Relaxed structures: BaTiV2O8

In BaTiV2O8, every Ti atom was replaced by Si, Ge, Mo or Sn. Each began in the structure of BaTiV2O8, and the atoms and the lattice relaxed within its symmetry.

BaTiV2O8 (P-3m1), relaxed in r2SCAN (VASP):
{"group": "P-3m1", "cell": {"a": 5.511, "c": 7.122}, "sites": [["Ba", "1a", 0, 0, 0], ["O", "2d", "1/3", "2/3", 0.0276], ["O", "6i", 0.1607, 0.3213, 0.333], ["Ti", "1b", 0, 0, 0.5], ["V", "2d", "1/3", "2/3", 0.2599]]}

BaTiV2O8 (P-3m1), relaxed in PBEsol (VASP):
{"group": "P-3m1", "cell": {"a": 5.498, "c": 7.035}, "sites": [["Ba", "1a", 0, 0, 0], ["O", "2d", "1/3", "2/3", 0.0222], ["O", "6i", 0.1603, 0.3207, 0.3311], ["Ti", "1b", 0, 0, 0.5], ["V", "2d", "1/3", "2/3", 0.257]]}

BaTiV2O8 (P-3m1), relaxed in WC (SIESTA):
{"group": "P-3m1", "cell": {"a": 5.487, "c": 7.048}, "sites": [["Ba", "1a", 0, 0, 0], ["O", "2d", "1/3", "2/3", 0.0217], ["O", "6i", 0.1599, 0.3198, 0.3308], ["Ti", "1b", 0, 0, 0.5], ["V", "2d", "1/3", "2/3", 0.2567]]}

BaSiV2O8 (P-3m1), relaxed in PBEsol (VASP):
{"group": "P-3m1", "cell": {"a": 5.303, "c": 6.967}, "sites": [["Ba", "1a", 0, 0, 0], ["O", "2d", "1/3", "2/3", 0.0376], ["O", "6i", 0.1539, 0.3078, 0.3474], ["Si", "1b", 0, 0, 0.5], ["V", "2d", "1/3", "2/3", 0.2756]]}

BaGeV2O8 (P-3m1), relaxed in PBEsol (VASP):
{"group": "P-3m1", "cell": {"a": 5.418, "c": 7.046}, "sites": [["Ba", "1a", 0, 0, 0], ["Ge", "1b", 0, 0, 0.5], ["O", "2d", "1/3", "2/3", 0.0319], ["O", "6i", 0.1573, 0.3147, 0.3369], ["V", "2d", "1/3", "2/3", 0.2666]]}

BaMoV2O8 (P-3m1), spin-polarized, relaxed in PBEsol (VASP):
{"group": "P-3m1", "cell": {"a": 5.534, "c": 7.075}, "sites": [["Ba", "1a", 0, 0, 0], ["Mo", "1b", 0, 0, 0.5], ["O", "2d", "1/3", "2/3", 0.0174], ["O", "6i", 0.1613, 0.3226, 0.3319], ["V", "2d", "1/3", "2/3", 0.2519]]}

BaSnV2O8 (P-3m1), relaxed in r2SCAN (VASP):
{"group": "P-3m1", "cell": {"a": 5.584, "c": 7.289}, "sites": [["Ba", "1a", 0, 0, 0], ["O", "2d", "1/3", "2/3", 0.0262], ["O", "6i", 0.1627, 0.3254, 0.3231], ["Sn", "1b", 0, 0, 0.5], ["V", "2d", "1/3", "2/3", 0.2527]]}

BaSnV2O8 (P-3m1), relaxed in PBEsol (VASP):
{"group": "P-3m1", "cell": {"a": 5.576, "c": 7.234}, "sites": [["Ba", "1a", 0, 0, 0], ["O", "2d", "1/3", "2/3", 0.022], ["O", "6i", 0.1623, 0.3246, 0.32], ["Sn", "1b", 0, 0, 0.5], ["V", "2d", "1/3", "2/3", 0.2498]]}

BaSnV2O8 (P-3m1), relaxed in WC (SIESTA):
{"group": "P-3m1", "cell": {"a": 5.58, "c": 7.259}, "sites": [["Ba", "1a", 0, 0, 0], ["O", "2d", "1/3", "2/3", 0.0192], ["O", "6i", 0.162, 0.3241, 0.3158], ["Sn", "1b", 0, 0, 0.5], ["V", "2d", "1/3", "2/3", 0.2465]]}

BaSnV2O8 (P-3m1), held on the lattice of BaTiV2O8, relaxed in r2SCAN (VASP):
{"group": "P-3m1", "cell": {"a": 5.511, "c": 7.122}, "sites": [["Ba", "1a", 0, 0, 0], ["O", "2d", "1/3", "2/3", 0.0121], ["O", "6i", 0.1626, 0.3251, 0.3194], ["Sn", "1b", 0, 0, 0.5], ["V", "2d", "1/3", "2/3", 0.244]]}

BaSnV2O8 (P-3m1), held on the lattice of BaTiV2O8, relaxed in PBEsol (VASP):
{"group": "P-3m1", "cell": {"a": 5.498, "c": 7.035}, "sites": [["Ba", "1a", 0, 0, 0], ["O", "2d", "1/3", "2/3", 0.0058], ["O", "6i", 0.1623, 0.3246, 0.3161], ["Sn", "1b", 0, 0, 0.5], ["V", "2d", "1/3", "2/3", 0.2402]]}
